Relaxed structures from a DFT study of one Pt atom on free-standing pristine graphene, at 2% biaxial tension

They can include metastable forms and reference structures, such as a clean host or a free molecule. Learned potentials proposed many of the starting structures, and made any amorphous part.

A slab (C72Pt), relaxed in r2SCAN+rVV10:
73
Lattice="15.0231 0 0 -7.5115 13.0104 0 0 0 14" pbc="T T F"
C 6.259 0.722 5.946
C 8.76 0.723 5.932
C 11.262 0.725 5.935
C 7.509 1.446 5.936
C 10.011 1.448 5.927
C 12.514 1.449 5.933
C -0.001 2.897 5.94
C 5.006 2.893 5.949
C 7.509 2.891 5.933
C 10.012 2.891 5.921
C 12.516 2.894 5.921
C -1.255 3.618 5.925
C 1.251 3.619 5.946
C 3.756 3.618 5.949
C 6.257 3.614 5.939
C 8.76 3.613 5.924
C 11.265 3.615 5.917
C -1.253 5.061 5.922
C 1.251 5.064 5.938
C 3.755 5.062 5.943
C 6.258 5.058 5.937
C 8.761 5.058 5.923
C 11.266 5.06 5.915
C -2.506 5.783 5.918
C 0 5.785 5.929
C 2.503 5.785 5.941
C 5.006 5.781 5.941
C 7.51 5.779 5.932
C 10.014 5.782 5.918
C -2.504 7.228 5.921
C 0.001 7.23 5.93
C 2.504 7.229 5.941
C 5.005 7.225 5.945
C 7.509 7.224 5.94
C 10.015 7.225 5.923
C -3.755 7.949 5.925
C 8.762 7.946 5.937
C -1.252 7.952 5.927
C 1.251 7.952 5.937
C 3.755 7.95 5.947
C -3.753 9.394 5.938
C -1.25 9.395 5.934
C 1.252 9.397 5.938
C -2.501 10.118 5.942
C 0 10.119 5.936
C 2.501 10.121 5.944
C 0 11.565 5.937
C 2.499 11.565 5.94
C -1.25 12.288 5.944
C 1.249 12.289 5.935
C 3.747 12.291 5.946
C 3.758 0.725 5.979
C 13.762 0.725 5.965
C 1.255 0.754 6.026
C 5.004 1.445 5.958
C 0.001 1.455 5.969
C 2.505 1.457 5.984
C 2.504 2.9 5.957
C 6.256 7.943 5.951
C 3.756 9.398 5.953
C 6.256 9.386 5.978
C 8.76 9.388 5.968
C -5.001 10.117 5.968
C 5.002 10.118 5.972
C 7.506 10.089 6.023
C -4.981 11.553 6.024
C -2.497 11.562 5.953
C 4.996 11.568 5.975
C -3.746 12.285 5.982
C 6.23 12.3 6.02
C 7.491 11.554 6.155
C -6.242 12.299 6.156
Pt 8.134 11.927 8.085

A slab (C72Pt), relaxed in r2SCAN+rVV10:
73
Lattice="15.0231 0 0 -7.5115 13.0104 0 0 0 14" pbc="T T F"
C 3.767 0.739 5.937
C 6.269 0.738 5.935
C 8.77 0.736 5.944
C 2.515 1.463 5.933
C 5.018 1.462 5.933
C 7.52 1.46 5.938
C 0.007 2.911 5.934
C 2.513 2.909 5.924
C 5.017 2.906 5.929
C 7.519 2.906 5.936
C 10.023 2.908 5.944
C 12.525 2.914 5.947
C -1.246 3.633 5.939
C 1.26 3.632 5.925
C 3.764 3.629 5.924
C 6.269 3.628 5.931
C 8.772 3.628 5.939
C 11.273 3.632 5.941
C -1.245 5.078 5.934
C 1.259 5.075 5.925
C 3.763 5.075 5.924
C 6.268 5.073 5.931
C 8.771 5.072 5.937
C 11.274 5.076 5.937
C -2.497 5.799 5.936
C 0.006 5.799 5.929
C 2.511 5.797 5.924
C 5.015 5.796 5.927
C 7.519 5.794 5.936
C 10.023 5.795 5.938
C -2.498 7.244 5.938
C 0.005 7.244 5.931
C 2.51 7.243 5.927
C 5.014 7.239 5.929
C 7.52 7.239 5.942
C 10.024 7.239 5.942
C -3.749 7.964 5.944
C -1.245 7.966 5.936
C 1.257 7.966 5.931
C 3.761 7.963 5.929
C 6.267 7.961 5.939
C 8.772 7.958 5.949
C -1.246 9.412 5.938
C 1.256 9.41 5.936
C 3.759 9.409 5.939
C -2.496 10.135 5.943
C 0.005 10.134 5.937
C 2.507 10.133 5.943
C -2.493 11.58 5.94
C 0.005 11.579 5.938
C 2.503 11.577 5.95
C -3.741 12.305 5.945
C -1.243 12.303 5.937
C 1.255 12.302 5.943
C 1.268 0.74 5.959
C 11.271 0.74 5.969
C 13.775 0.768 6.014
C 0.005 1.469 5.96
C 10.024 1.459 5.951
C 12.524 1.471 5.972
C -3.75 9.412 5.95
C 6.269 9.403 5.965
C 8.773 9.4 5.973
C -4.997 10.132 5.968
C 5.006 10.132 5.965
C 7.522 10.104 6.016
C -4.99 11.583 5.97
C 4.987 11.568 6.017
C -6.224 12.315 6.013
C 3.752 12.299 5.974
C 7.537 11.569 6.145
C 6.248 12.313 6.146
Pt 6.896 11.944 8.076

A slab (C72Pt), relaxed in r2SCAN+rVV10:
73
Lattice="15.0231 0 0 -7.5115 13.0104 0 0 0 14" pbc="T T F"
C 3.759 0.711 5.936
C 6.259 0.713 5.928
C 8.762 0.713 5.928
C 11.262 0.711 5.937
C 5.01 1.435 5.928
C 7.51 1.437 5.927
C 10.01 1.435 5.928
C 5.01 2.883 5.929
C 7.51 2.881 5.927
C 10.011 2.882 5.928
C 3.759 3.607 5.937
C 6.259 3.605 5.928
C 8.761 3.605 5.928
C 11.261 3.607 5.935
C 3.758 5.053 5.941
C 6.259 5.052 5.933
C 8.762 5.052 5.932
C 11.263 5.053 5.939
C -2.511 5.778 5.946
C 2.509 5.778 5.948
C 5.009 5.775 5.937
C 7.51 5.775 5.934
C 10.011 5.775 5.935
C -2.507 7.222 5.941
C 2.505 7.221 5.943
C 5.008 7.22 5.939
C 7.511 7.219 5.939
C 10.013 7.22 5.938
C -3.759 7.943 5.938
C -1.255 7.941 5.944
C 1.252 7.941 5.944
C 3.756 7.943 5.94
C 6.258 7.943 5.941
C 8.762 7.943 5.94
C -3.755 9.385 5.938
C -1.253 9.385 5.939
C 1.251 9.385 5.94
C 3.753 9.385 5.94
C 6.257 9.387 5.946
C 8.764 9.387 5.945
C -5.007 10.106 5.942
C -2.504 10.108 5.937
C -0.002 10.109 5.938
C 2.501 10.108 5.938
C 5.004 10.106 5.943
C -5.002 11.55 5.947
C 5 11.549 5.948
C -2.502 11.553 5.936
C -0.001 11.553 5.933
C 2.499 11.553 5.936
C -3.754 12.275 5.94
C -1.253 12.276 5.932
C 1.25 12.276 5.932
C 3.751 12.275 5.941
C 1.276 0.695 6.011
C 13.745 0.694 6.012
C 2.509 1.43 5.96
C 12.511 1.429 5.961
C 2.509 2.888 5.961
C 12.512 2.888 5.96
C -1.278 3.622 6.012
C 1.275 3.623 6.014
C -1.261 5.057 5.971
C 1.259 5.057 5.972
C -0.002 5.777 5.968
C -0.001 7.216 5.95
C 7.51 10.112 5.952
C 7.511 11.551 5.968
C -6.253 12.27 5.97
C 6.25 12.27 5.971
C -0.001 1.414 6.141
C -0.001 2.902 6.145
Pt -0.003 2.151 8.073

A slab (C72Pt), relaxed in r2SCAN+rVV10:
73
Lattice="15.0231 0 0 -7.5115 13.0104 0 0 0 14" pbc="T T F"
C 13.664 0.845 6.133
C 12.428 1.542 6.133
C -0.054 1.599 6.133
C -0.04 3.018 6.133
C 12.466 2.966 6.119
C -1.292 3.696 6.119
C 11.226 3.654 6.149
C -1.267 5.114 6.149
C 11.217 0.769 6.196
C 9.967 1.474 6.209
C 9.976 2.913 6.189
C 8.727 3.62 6.23
C 1.236 3.68 6.195
C 1.249 5.115 6.208
C 8.742 5.058 6.242
C 11.251 5.081 6.164
C -2.516 5.806 6.164
C -0.001 5.826 6.188
C 10.003 5.773 6.211
C -2.491 7.233 6.211
C 0.011 7.261 6.23
C -1.242 7.967 6.241
C 8.724 0.742 6.265
C 7.474 1.455 6.301
C 2.487 2.937 6.276
C 4.972 2.895 6.332
C 7.478 2.897 6.279
C 3.74 3.644 6.297
C 6.226 3.616 6.3
C 3.748 5.088 6.285
C 6.237 5.058 6.301
C 2.505 5.825 6.264
C 4.998 5.797 6.312
C 7.495 5.773 6.303
C 10.031 7.192 6.272
C 2.513 7.264 6.301
C -3.735 7.919 6.271
C 1.262 7.982 6.279
C -1.237 9.405 6.303
C 1.265 9.425 6.3
C 0.011 10.137 6.301
C 2.516 10.151 6.333
C -0.01 11.579 6.312
C 2.484 11.592 6.298
C 1.229 12.307 6.286
C 3.723 12.324 6.277
C 6.225 0.725 6.371
C 1.169 0.938 6.36
C 4.961 1.438 6.411
C 2.469 1.498 6.406
C 5.007 7.243 6.367
C 7.513 7.202 6.398
C 8.789 7.878 6.413
C 3.769 7.981 6.37
C -3.707 9.337 6.413
C 3.784 9.432 6.411
C -2.484 10.103 6.399
C 4.978 11.62 6.406
C -1.266 12.295 6.368
C 6.114 12.466 6.358
C 3.712 0.71 6.539
C 6.263 7.948 6.468
C 5.039 10.149 6.538
C -2.505 11.559 6.469
C 8.834 9.258 6.716
C 6.278 9.368 6.685
C -4.925 9.987 6.716
C -3.743 12.257 6.686
C 7.591 9.895 7.072
C -4.856 11.382 7.073
Pt -7.437 12.879 7.688
C 7.895 10.976 7.881
C -5.944 11.659 7.881

A slab (C72Pt), relaxed in r2SCAN+rVV10:
73
Lattice="15.0231 0 0 -7.5115 13.0104 0 0 0 14" pbc="T T F"
C 1.135 0.837 5.971
C 13.683 0.855 6.001
C -0.073 1.586 6.001
C 6.216 12.444 5.97
C 12.452 1.532 6.136
C -0.044 2.99 6.135
Pt -6.884 11.925 6.053
C 11.23 0.772 6.208
C 2.416 1.452 6.242
C 12.473 2.964 6.18
C -1.295 3.688 6.18
C 1.226 3.669 6.208
C 11.229 3.655 6.227
C -1.27 5.112 6.227
C 11.249 5.084 6.242
C -2.518 5.809 6.242
C 5.045 11.644 6.24
C 8.732 0.748 6.302
C 7.472 1.46 6.329
C 9.975 1.477 6.253
C 2.455 2.912 6.259
C 4.96 2.893 6.324
C 7.472 2.899 6.312
C 9.978 2.918 6.25
C 3.716 3.627 6.31
C 6.216 3.615 6.321
C 8.726 3.625 6.284
C 1.243 5.108 6.253
C 3.733 5.077 6.315
C 6.227 5.059 6.337
C 8.739 5.064 6.297
C -0.006 5.827 6.25
C 2.496 5.821 6.302
C 4.988 5.792 6.341
C 9.999 5.779 6.273
C -2.495 7.239 6.273
C 10.026 7.205 6.307
C 0.008 7.264 6.284
C 2.509 7.267 6.329
C -3.743 7.93 6.308
C -1.245 7.972 6.298
C 1.263 7.987 6.312
C 1.271 9.433 6.321
C 0.015 10.146 6.337
C 2.524 10.16 6.324
C -0.001 11.585 6.341
C 2.511 11.605 6.31
C 1.246 12.314 6.315
C 3.76 12.339 6.259
C 3.689 0.706 6.428
C 6.219 0.73 6.375
C 4.948 1.438 6.371
C 7.486 5.779 6.35
C 5.001 7.243 6.384
C 7.502 7.208 6.436
C 8.777 7.895 6.429
C 3.768 7.988 6.375
C -3.717 9.356 6.429
C -1.238 9.416 6.35
C 3.79 9.442 6.37
C -2.483 10.116 6.436
C 5.054 10.167 6.429
C -1.264 12.299 6.385
C 6.255 7.953 6.486
C -2.505 11.568 6.486
C 6.261 9.388 6.65
C -3.752 12.28 6.648
C 8.831 9.279 6.691
C -4.943 10.002 6.689
C 7.563 9.96 7.054
C -4.898 11.442 7.05
C 7.953 10.967 8.004
C -5.951 11.592 8.03

A slab (C72Pt), relaxed in r2SCAN+rVV10:
73
Lattice="15.0231 0 0 -7.5115 13.0104 0 0 0 14" pbc="T T F"
Pt -0.622 1.077 5.924
C 13.76 0.697 7.855
C 0.026 1.442 7.854
C 1.287 0.696 7.986
C 11.264 0.711 8.028
C 2.522 1.428 8.028
C 12.498 1.443 7.986
C 0.011 2.907 7.984
C 2.515 2.878 8.031
C 12.518 2.879 8.039
C -1.243 3.608 8.037
C 1.262 3.61 8.027
C 3.761 3.598 8.049
C 5.013 11.539 8.028
C 7.517 11.541 8.038
C 6.263 12.242 7.985
C -6.244 12.27 8.039
C 3.759 12.271 8.032
C 3.771 0.705 8.053
C 6.269 0.707 8.063
C 8.767 0.708 8.06
C 5.019 1.431 8.059
C 7.517 1.431 8.063
C 10.015 1.433 8.053
C 5.016 2.875 8.057
C 7.517 2.877 8.064
C 10.019 2.878 8.06
C 6.266 3.599 8.062
C 8.767 3.601 8.066
C 11.27 3.602 8.064
C -1.245 5.05 8.063
C 3.763 5.046 8.056
C 6.266 5.044 8.064
C 8.769 5.044 8.07
C 11.272 5.047 8.073
C 1.261 5.053 8.051
C -2.498 5.771 8.072
C 0.008 5.772 8.059
C 2.513 5.771 8.058
C 5.014 5.767 8.062
C 7.517 5.766 8.069
C 10.022 5.768 8.074
C -2.496 7.214 8.074
C 0.008 7.217 8.065
C 2.512 7.215 8.062
C 5.014 7.211 8.064
C 7.518 7.211 8.071
C 10.023 7.213 8.076
C -3.749 7.936 8.076
C -1.243 7.938 8.07
C 1.26 7.938 8.063
C 3.763 7.934 8.063
C 6.267 7.932 8.066
C 8.771 7.935 8.075
C -3.748 9.381 8.075
C -1.242 9.382 8.069
C 1.261 9.382 8.062
C 3.762 9.378 8.059
C 6.266 9.377 8.06
C 8.772 9.378 8.074
C -4.998 10.102 8.074
C -2.495 10.105 8.071
C 0.008 10.105 8.065
C 2.512 10.103 8.057
C 5.013 10.096 8.053
C 7.519 10.1 8.064
C -4.996 11.547 8.065
C -2.493 11.548 8.067
C 0.009 11.55 8.063
C 2.513 11.551 8.05
C -3.745 12.271 8.061
C -1.243 12.272 8.065
C 1.258 12.274 8.057

A slab (C72Pt), relaxed in r2SCAN+rVV10:
73
Lattice="15.0231 0 0 -7.5115 13.0104 0 0 0 14" pbc="T T F"
Pt -0.007 2.169 5.919
C -0.002 1.424 7.849
C -0.002 2.912 7.849
C 1.275 0.704 7.978
C 13.745 0.704 7.982
C 2.509 1.439 8.029
C 12.511 1.439 8.038
C 2.509 2.897 8.028
C 12.512 2.897 8.04
C -1.278 3.632 7.985
C 1.275 3.632 7.976
C -1.261 5.067 8.028
C 1.259 5.067 8.021
C -0.002 5.786 8.028
C 2.509 5.788 8.046
C -0.001 7.225 8.048
C 7.51 10.121 8.048
C -5.003 11.559 8.048
C 7.511 11.56 8.027
C -6.253 12.279 8.022
C 6.25 12.279 8.024
C 3.759 0.72 8.057
C 6.259 0.722 8.073
C 8.762 0.722 8.078
C 11.262 0.72 8.066
C 5.01 1.444 8.069
C 7.51 1.445 8.078
C 10.01 1.444 8.078
C 5.01 2.892 8.069
C 7.51 2.89 8.08
C 10.011 2.891 8.079
C 3.759 3.616 8.056
C 6.259 3.614 8.075
C 8.761 3.614 8.081
C 11.261 3.616 8.07
C 3.758 5.062 8.054
C 6.259 5.061 8.071
C 8.762 5.061 8.077
C 11.263 5.062 8.066
C -2.512 5.787 8.056
C 5.009 5.784 8.063
C 7.51 5.784 8.073
C 10.011 5.784 8.072
C -2.507 7.231 8.062
C 2.505 7.231 8.055
C 5.008 7.229 8.062
C 7.511 7.228 8.067
C 10.013 7.229 8.069
C -3.759 7.952 8.066
C -1.255 7.95 8.058
C 1.252 7.951 8.054
C 3.756 7.952 8.06
C 6.258 7.952 8.062
C 8.762 7.952 8.065
C -3.756 9.394 8.064
C -1.253 9.394 8.063
C 1.251 9.394 8.062
C 3.753 9.395 8.061
C 6.257 9.396 8.055
C 8.764 9.396 8.057
C -5.007 10.115 8.058
C -2.504 10.117 8.064
C -0.002 10.118 8.064
C 2.501 10.117 8.063
C 5.004 10.115 8.057
C -2.502 11.562 8.064
C -0.001 11.562 8.07
C 2.499 11.562 8.066
C 5 11.559 8.051
C -3.754 12.284 8.055
C -1.253 12.285 8.07
C 1.25 12.285 8.072
C 3.751 12.284 8.06
